Relaxed structures: amorphous Al77Hf23 oxynitride with 5% N

A learned potential made each cell by melting and quenching, and DFT then relaxed it at 0 K.

A cell of the glass, with its volume free (Al29Hf9N3O57), relaxed in r2SCAN+rVV10:
98
Lattice="10.1329 0 0 0 10.1329 0 0 0 10.1329" pbc="T T T"
O 1.359 0.003 0.142
Al 7.898 7.931 0.055
Al 1.931 4.876 0.283
O 8.057 6.136 0.387
O 2.78 8.169 0.377
Al 9.869 3.055 0.533
Al 5.661 0.201 0.592
O 3.483 5.518 0.578
O 0.781 6.25 0.597
Al 1.099 8.471 0.814
N 1.648 3.334 1.159
O 5.448 6.811 1.199
N 7.009 9.068 1.162
Al 8.194 0.422 1.417
O 9.689 1.534 1.404
Al 3.057 2.053 1.376
O 4.019 0.337 1.522
Al 4.93 4.909 1.602
Al 9.396 5.946 1.585
O 6.732 1.359 1.793
O 9.537 4.262 1.938
O 4.348 3.141 2.03
Al 6.094 8.015 2.323
O 1.229 9.055 2.549
O 6.579 4.372 2.659
Al 0.365 0.78 2.841
O 9.516 7.207 2.773
O 2.11 1.391 2.899
O 8.998 9.963 2.882
Hf 5.945 2.479 3.13
Hf 1.118 3.637 3.114
Hf 3.21 9.542 3.329
O 1.459 5.592 3.416
O 4.575 5.61 3.371
O 5.027 8.739 3.546
Al 1.032 7.331 3.562
O 7.066 7.44 3.75
O 2.775 7.602 3.815
O 10.102 2.216 4.006
O 4.667 1.356 4.321
Hf 6.409 5.546 4.294
Al 3.083 5.757 4.283
O 2.741 3.712 4.445
Hf 8.776 8.678 4.385
O 7.035 9.937 4.772
O 7.072 2.587 4.911
Al 5.983 8.519 5.108
O 2.491 10.061 5.165
N 0.311 7.554 5.254
O 9.914 0.011 5.401
Hf 2.978 1.971 5.409
O 8.197 5.318 5.509
Al 9.804 1.76 5.676
O 5.68 4.491 5.8
O 3.373 6.085 5.997
O 5.943 6.941 6.028
Hf 6.088 1.153 6.056
Al 9.798 6.012 6.067
Al 7.391 3.81 6.324
O 8.068 8.232 6.274
O 0.904 4.79 6.365
O 1.255 2.103 6.524
Hf 1.293 8.987 6.527
O 5.197 9.404 6.457
O 9.033 3.025 6.724
O 4.271 1.908 6.899
Al 4.911 5.697 7.025
O 7.65 0.746 7.307
Al 2.273 5.565 7.305
Al 7.441 6.859 7.256
O 6.53 2.859 7.595
Al 0.492 3.42 7.582
O 9.147 6.304 7.743
Al 8.332 9.341 7.656
O 1.512 7.171 7.789
O 3.703 4.52 7.902
Al 4.424 8.752 7.866
O 2.802 9.499 7.922
O 10.082 9.669 7.883
O 6.688 5.425 7.987
O 4.449 7.029 8.33
O 7.342 8.15 8.558
Hf 4.685 2.896 8.731
Al 7.549 1.878 8.791
O 1.179 4.812 8.766
O 0.316 2.346 9.02
Al 0.265 6.649 8.95
Al 0.091 0.637 9.29
O 5.976 1.452 9.504
O 4.777 9.299 9.512
Al 7.192 4.807 9.607
O 8.477 0.523 9.666
O 3.34 1.733 9.696
O 8.271 3.386 9.688
Al 3.065 9.959 9.727
O 9.704 8.135 10.002
O 5.63 4.23 10.124
Al 4.137 7.092 10.126

A cell of the glass, with its volume free (Al31Hf9N3O60), relaxed in r2SCAN+rVV10:
103
Lattice="10.426 0 0 0 10.426 0 0 0 10.426" pbc="T T T"
O 5.973 0.521 0.067
O 7.733 8.111 0.1
O 2.025 4.027 0.2
O 2.277 7.2 0.16
Al 7.599 1.215 0.324
Al 3.25 8.653 0.44
Al 10.099 10.067 0.48
O 1.135 0.553 0.735
N 5.309 5.523 0.789
N 4.988 8.457 0.82
O 4.809 3.034 1.025
Al 6.45 4.048 1.093
O 10.228 3.403 1.203
O 10.136 8.399 1.174
O 8.646 0.114 1.3
O 7.422 2.501 1.484
Al 5.319 10.125 1.503
Al 1.185 7.465 1.562
Al 5.267 6.946 1.857
O 2.291 8.839 1.947
Al 1.346 4.033 1.96
O 3.884 0.527 2.099
O 7.72 4.808 2.203
Hf 8.252 8.65 2.315
Al 4.1 2.27 2.409
N 1.409 5.897 2.482
O 2.38 2.678 2.613
O 6.812 7.343 2.598
Hf 1.843 0.294 2.717
Hf 8.846 3.252 2.774
O 6.505 10.117 2.762
O 9.167 7.04 3.306
O 0.206 1.353 3.441
O 4.284 7.146 3.405
O 0.35 3.842 3.551
Al 7.537 5.994 3.631
Al 2.843 6.199 3.613
O 5.106 2.529 3.75
O 0.774 9.374 3.939
Al 7.095 0.695 4.08
O 5.897 5.321 4.146
Hf 0.062 5.771 4.232
O 7.914 2.25 4.32
O 8.483 9.894 4.266
O 3.213 4.652 4.426
O 2.723 0.966 4.52
O 8.594 4.703 4.514
Al 10.115 0.205 4.734
Al 4.922 3.966 4.683
Hf 1.5 2.693 4.885
O 1.826 6.815 4.924
Al 5.339 6.877 4.959
O 7.158 7.179 5.151
Al 1.021 8.379 5.426
O 6.051 0.586 5.511
Hf 4.105 10.25 5.498
Al 7.74 3.598 5.759
O 0.787 4.545 5.875
O 10.052 7.092 5.869
O 5.039 8.456 5.859
O 0.212 1.556 5.952
O 5.904 3.569 6.142
O 2.456 9.126 6.066
Hf 8.361 8.396 6.2
O 10.172 9.512 6.237
Al 2.668 5.117 6.29
O 4.266 6.145 6.332
O 3.189 3.293 6.429
Al 6.875 1.032 7.033
O 8.162 2.283 6.984
O 8.271 4.684 7.114
O 7.982 10.134 7.226
O 3.822 0.356 7.316
Al 4.687 3.109 7.411
Al 4.716 7.614 7.447
Hf 9.998 5.681 7.489
Hf 9.837 0.741 7.805
O 1.78 5.523 7.815
Al 2.65 9.504 7.802
O 8.461 7.357 7.881
O 5.693 1.77 8.088
O 3.1 7.84 8.205
O 1.254 10.356 8.236
O 5.49 9.283 8.478
Al 8.206 3.454 8.558
O 4.435 4.279 8.742
O 5.778 6.848 8.652
Al 4.755 0.505 9.023
O 0.643 2.065 9.002
O 9.74 4.349 9.024
Al 1.904 6.787 8.96
O 0.155 7.02 9.051
O 8.478 1.778 9.338
O 9.582 9.694 9.296
O 3.439 1.909 9.445
Al 9.117 7.998 9.396
Al 5.684 5.33 9.468
Al 1.945 0.951 9.559
O 6.99 4.138 9.674
O 3.196 9.957 9.685
Al 6.12 8.247 9.767
Al 0.418 3.454 9.992
Al 3.676 3.507 10.171

A cell of the glass, with its volume free (Al29Hf9N3O57), relaxed in r2SCAN+rVV10:
98
Lattice="10.1637 0 0 0 10.1637 0 0 0 10.1637" pbc="T T T"
Al 2.651 3.252 0.143
O 6.3 2.164 0.193
Al 9.892 4.648 0.179
Al 4.77 6.06 0.244
O 8.8 1.476 0.364
Al 7.424 7.688 0.452
O 5.42 10.115 0.482
O 1.143 0.98 0.631
O 8.799 6.433 0.552
O 0.392 8.42 0.602
Al 2.002 7.398 0.674
O 2.987 9.053 0.743
Al 7.196 0.65 0.79
O 0.951 5.8 0.986
O 5.735 7.485 0.952
O 5.927 4.867 1.097
O 3.441 6.483 1.315
Al 4.704 8.851 1.455
Al 9.939 1.835 1.627
O 9.798 3.605 1.82
O 2.679 3.545 1.873
O 8.106 8.276 2.083
Hf 9.64 6.919 2.338
Hf 1.511 9.736 2.25
O 1.503 7.648 2.54
O 7.016 0.54 2.554
O 3.179 0.913 2.666
Hf 2.32 5.455 2.689
N 10.017 0.616 2.972
Hf 6.281 4.614 3.105
O 5.165 2.758 3.249
O 7.609 3.107 3.202
Al 3.378 2.639 3.281
O 4.584 8.805 3.283
Al 9.191 4.061 3.455
N 8.09 5.614 3.535
O 0.49 5.441 3.577
Hf 8.318 9.526 3.681
Al 6.532 1.781 3.881
O 3.377 4.303 4.099
Al 3.625 10.143 4.146
O 9.689 8.021 4.185
O 5.351 6.054 4.311
O 2.835 6.697 4.344
O 1.896 9.733 4.315
Al 0.739 1.2 4.506
Al 5.391 7.845 4.586
O 2.181 2.232 4.723
O 9.788 2.855 4.669
O 7.12 8.118 4.731
O 7.621 0.768 4.947
Hf 0.992 6.944 5.117
Al 3.854 5.581 5.186
Al 7.962 6.554 5.173
N 4.672 0.652 5.415
O 6.504 2.839 5.616
O 10.087 0.51 5.884
O 1.441 4.964 6.014
Hf 8.493 2.19 6.101
Al 2.064 3.307 6.131
O 9.483 6.283 6.118
O 4.711 8.057 6.266
Al 5.067 2.16 6.366
O 6.869 6.139 6.574
O 1.71 8.123 6.616
O 3.765 3.335 6.846
O 3.626 5.882 6.883
Al 0.664 9.517 6.942
O 8.498 4.039 6.961
Al 10.138 4.732 6.981
Al 4.928 9.816 6.973
O 0.65 2.891 7.233
O 6.52 9.1 7.503
Al 6.114 7.373 7.623
Al 3.226 7.586 7.716
O 9.419 8.747 7.754
O 8.504 1.187 7.914
O 5.395 1.256 7.861
Al 4.305 4.702 7.996
Al 7.591 5.164 8.005
O 3.641 9.375 8.223
Al 7.971 9.684 8.215
O 1.235 0.283 8.334
O 6.01 4.363 8.469
O 10.123 5.472 8.596
O 4.752 6.831 8.743
O 7.459 6.897 8.834
Hf 0.035 1.775 8.982
O 1.937 7.342 9.034
Hf 9.976 7.367 9.13
Al 2.575 0.042 9.493
Al 5.039 1.273 9.556
O 8.299 4.149 9.587
O 3.677 4.534 9.626
O 3.35 1.696 9.703
O 0.951 3.371 9.807
O 7.774 9.348 9.93
Al 6.683 3.791 10.048

A cell of the glass, with its volume free (Al31Hf9N3O60), relaxed in r2SCAN+rVV10:
103
Lattice="10.5077 0 0 0 10.5077 0 0 0 10.5077" pbc="T T T"
Al 9.544 3.676 0.085
O 6.674 6.819 0.191
Al 1.61 8.285 0.225
O 3.339 8.043 0.384
O 2.554 2.029 0.474
Al 6.629 2.6 0.509
Al 7.347 5.273 0.579
O 9.106 5.355 0.581
Al 6.991 8.453 0.736
Hf 0.9 0.98 0.795
O 4.984 2.235 0.939
Hf 4.698 6.497 1.11
O 0.043 2.721 1.21
O 8.162 3.041 1.242
Al 10.366 6.511 1.341
Al 3.907 9.491 1.339
O 2.115 9.984 1.487
O 3.39 4.494 1.585
O 0.454 8.218 1.622
O 5.45 8.516 1.57
Al 3.567 2.755 1.816
O 1.21 5.455 1.849
O 8.15 8.871 1.94
O 6.235 5.07 1.963
O 10.418 0.528 2.529
Hf 9.351 2.297 2.893
O 9.312 6.512 2.85
N 3.833 6.85 2.908
Al 0.783 9.46 2.867
Al 2.572 5.563 3.096
O 4.29 9.908 3.089
O 2.861 1.955 3.209
Al 4.938 8.152 3.542
O 7.462 1.709 3.564
Al 6.779 5.338 3.584
O 0.347 3.497 3.723
O 6.565 7.148 3.676
O 8.256 4.126 3.791
Hf 8.305 8.227 3.773
Al 3.274 0.484 4.195
O 3.265 4.273 4.237
O 10.214 8.802 4.244
O 1.953 9.759 4.229
Hf 9.913 5.325 4.317
O 1.294 6.006 4.429
Al 6.469 0.808 4.65
Al 1.915 3.097 4.569
O 7.017 9.644 4.891
O 9.496 1.813 5.123
O 6.076 4.773 5.059
O 4.74 0.795 5.239
Al 8.008 2.904 5.231
O 8.684 6.661 5.282
O 4.759 8.279 5.367
Al 0.996 8.91 5.449
O 2.028 1.522 5.519
Al 4.421 4.551 5.58
O 6.767 1.992 6.048
Al 0.319 1.197 6.09
Al 1.756 5.78 6.178
O 1.922 7.712 6.249
N 1.46 3.912 6.299
O 8.747 4.189 6.28
Al 5.992 9.107 6.325
O 3.549 5.843 6.456
Al 3.636 7.603 6.539
O 4.226 3.14 6.695
O 0.46 10.032 6.686
Al 5.214 1.596 6.88
Hf 7.605 5.929 6.86
O 7.141 7.999 7.124
Al 2.386 2.533 7.277
O 0.434 5.94 7.344
O 5.859 5.379 7.521
O 5.856 10.459 7.501
Hf 10.3 3.933 7.649
O 0.547 1.959 7.674
O 8.684 0.07 7.934
O 4.054 8.562 7.884
O 3.098 0.965 8.092
Al 8.011 8.97 8.296
O 8.728 5.799 8.444
Al 0 9.962 8.433
O 9.64 8.376 8.619
O 5.304 2.055 8.736
Hf 4.921 4.251 8.733
Al 10.233 6.719 8.742
Al 3.215 9.784 8.718
O 3.011 3.393 8.943
O 8.901 2.971 9.046
Al 8.662 1.278 9.203
Al 5.964 0.215 9.281
O 1.566 9.508 9.333
O 0.488 4.121 9.566
Al 3.738 1.788 9.672
O 6.938 9.236 9.664
O 10.09 0.488 9.911
O 3.933 5.63 9.853
O 6.462 4.109 10.047
N 0.896 6.698 10.119
O 4.31 10.459 10.107
O 7.19 1.157 10.16
Hf 2.046 4.974 10.46

A cell of the glass, with its volume free (Al29Hf9N3O57), relaxed in r2SCAN+rVV10:
98
Lattice="10.2553 0 0 0 10.2553 0 0 0 10.2553" pbc="T T T"
Al 5.639 0.18 0.223
O 4.042 9.465 0.213
O 7.381 1.046 0.28
O 3.907 6.969 0.368
O 2.199 5.17 0.523
Al 9.896 6.871 0.466
O 7.536 4.82 0.555
Al 4 2.831 0.71
Hf 5.667 5.542 0.653
N 0.344 0.298 0.955
O 1.129 7.728 1.097
Al 1.838 1.29 1.416
Al 4.64 8.246 1.495
Al 7.3 8.411 1.461
O 9.974 5.289 1.618
Al 2.471 6.705 1.611
O 8.883 7.657 1.693
O 5.075 3.942 1.775
Al 1.234 4.495 1.829
Al 8.523 4.426 1.909
O 5.688 9.624 1.936
Al 7.873 1.219 1.98
N 6.075 7.029 1.981
O 3.513 1.795 2.085
O 1.143 2.81 2.193
O 8.751 2.713 2.268
Hf 10.143 9.243 2.425
O 8.105 9.765 2.413
O 3.372 7.888 2.687
O 1.912 0.086 2.994
O 6.394 1.488 2.961
O 1.98 5.625 3.025
O 7.497 4.931 3.284
Al 0.02 2.323 3.428
Hf 6.064 3.386 3.616
Al 5.893 10.034 3.639
Al 3.197 1.629 3.811
Al 6.393 6.533 3.821
O 9.544 0.84 3.976
O 0.721 8.181 4.107
Hf 2.713 8.986 4.237
O 4.214 0.171 4.361
O 9.99 3.713 4.445
O 5.956 8.257 4.364
O 1.699 2.056 4.66
O 4.468 2.654 4.678
O 5.385 5.212 4.692
Al 1.87 5.839 4.784
O 7.812 6.758 4.997
O 6.758 0.078 5.174
N 7.298 2.977 5.211
Hf 8.455 4.744 5.332
O 2.696 4.417 5.404
O 2.828 7.212 5.474
Al 7.335 8.461 5.56
Hf 8.443 1.304 5.682
Al 0.271 8.629 5.753
O 0.47 5.467 5.903
O 8.932 9.359 5.895
Al 4.368 4.384 5.952
O 1.7 9.647 6.025
Hf 1.099 3.299 6.098
Hf 5.377 1.326 6.176
O 9.538 2.52 6.815
O 4.915 3.09 7.088
Al 3.448 7.036 7.111
O 10.18 7.622 7.147
O 4.047 0.396 7.168
O 8.564 5.19 7.27
Al 2.339 0.301 7.409
O 7.052 1.161 7.398
O 4.036 5.449 7.377
O 7.267 8.291 7.369
O 1.724 1.929 7.57
Al 0.015 5.886 7.655
Al 8.939 8.715 7.885
O 1.442 4.416 8.148
O 4.481 8.125 8.054
O 9.491 0.137 8.325
O 2.319 6.925 8.524
Al 6.14 7.856 8.611
Al 5.431 3.104 8.732
O 7.132 3.472 8.759
O 1.911 9.568 8.831
Hf 8.363 1.798 8.896
Al 1.21 2.835 9.022
Al 7.948 5.078 8.987
Al 2.877 5.24 8.997
O 6.474 6.205 9.087
O 9.592 5.805 9.33
Al 3.173 8.364 9.371
O 9.849 2.825 9.601
O 4.312 4.214 9.633
O 9.497 8.297 9.555
Al 0.311 9.705 9.638
O 5.045 1.793 9.896
O 6.561 8.839 10.028
O 2.371 2.349 10.236

A cell of the glass, with its volume free (Al31Hf9N3O60), relaxed in r2SCAN+rVV10:
103
Lattice="10.435 0 0 0 10.435 0 0 0 10.435" pbc="T T T"
Al 6.751 9.254 0.103
O 2.644 7.177 0.176
N 1.343 1.978 0.41
O 0.949 9.097 0.613
O 7.647 5.301 0.674
Al 3.514 5.735 0.714
O 8.58 9.238 0.75
Al 9.973 8.039 0.755
O 5.157 8.811 0.87
O 6.64 0.501 1.042
O 5.212 6.212 1.039
O 3.462 0.666 1.124
Hf 3.038 8.916 1.159
Al 1.192 3.712 1.257
Al 6.774 3.785 1.35
Hf 8.638 0.717 1.558
Al 5.109 1.142 1.649
O 5.195 2.949 1.787
O 9.607 6.702 1.846
Al 1.706 0.952 2.048
N 2.642 4.707 1.983
O 7.992 2.588 2.088
Al 7.986 6.078 2.24
Al 5.356 7.678 2.285
O 10.392 3.967 2.641
O 7.109 7.522 2.609
O 10.399 0.864 2.736
O 3.655 7.471 2.722
O 2.191 9.779 2.829
O 6.911 4.774 2.92
Al 0.11 5.755 3.098
O 1.322 6.996 3.107
O 2.047 2.356 3.171
Hf 3.928 3.154 3.336
O 4.586 1.145 3.353
O 5.576 9.192 3.435
Al 2.817 5.983 3.46
O 8.286 10.177 3.475
Hf 8.263 3.577 3.826
Al 7.223 8.821 3.803
O 8.953 5.696 4.018
O 4.246 4.981 4.097
Al 1.957 8.455 4.087
Al 9.893 10.399 4.172
Al 0.843 3.066 4.385
Al 4.577 10.21 4.436
O 1.215 4.805 4.651
O 0.32 8.961 4.657
O 6.939 2.629 4.772
O 5.367 7.161 5.099
O 9.651 2.899 5.202
O 2.361 6.958 5.237
O 3.275 9.268 5.164
O 7.874 8.232 5.339
O 4.347 2.609 5.435
Al 5.354 5.459 5.418
Al 8.389 6.502 5.517
O 1.583 2.028 5.69
O 5.635 0.212 5.802
O 9.882 0.38 5.921
Al 6 1.968 6.032
O 7.13 5.254 5.969
Al 1.107 5.949 6.007
O 10.045 6.901 6.127
Al 10.019 8.745 6.338
Hf 3.989 7.692 6.419
Al 3.073 2.331 6.578
O 4.17 5.526 6.721
Al 9.206 1.982 6.755
Al 1.103 0.615 6.885
O 7.604 1.105 7.003
Hf 6.872 9.532 7.087
O 0.946 9.287 7.384
O 2.769 0.851 7.519
O 6.045 3.031 7.529
O 1.146 5.127 7.603
O 5.36 8.472 7.587
O 8.703 8.713 7.606
Al 7.351 4.533 7.673
O 0.154 1.676 7.993
O 8.548 3.2 7.959
O 3.276 3.355 7.959
Al 2.992 5.187 8.043
O 2.713 7.042 7.967
O 8.648 5.753 8.109
O 6.052 5.252 8.664
Al 8.621 7.417 8.771
Al 10.283 5.403 8.876
Hf 7.131 1.77 9.026
Al 4.979 3.655 8.957
O 6.793 10.193 9.016
Hf 1.591 8.236 9.082
Hf 2.984 1.225 9.541
O 4.835 1.805 9.465
N 10.256 7.174 9.539
Al 10.384 2.381 9.621
O 2.934 9.664 9.578
O 3.726 4.84 9.669
O 7.161 7.638 9.742
O 8.89 1.562 10.139
O 6.536 3.323 10.099
O 0.184 4.139 10.07
Al 6.398 6.1 10.144
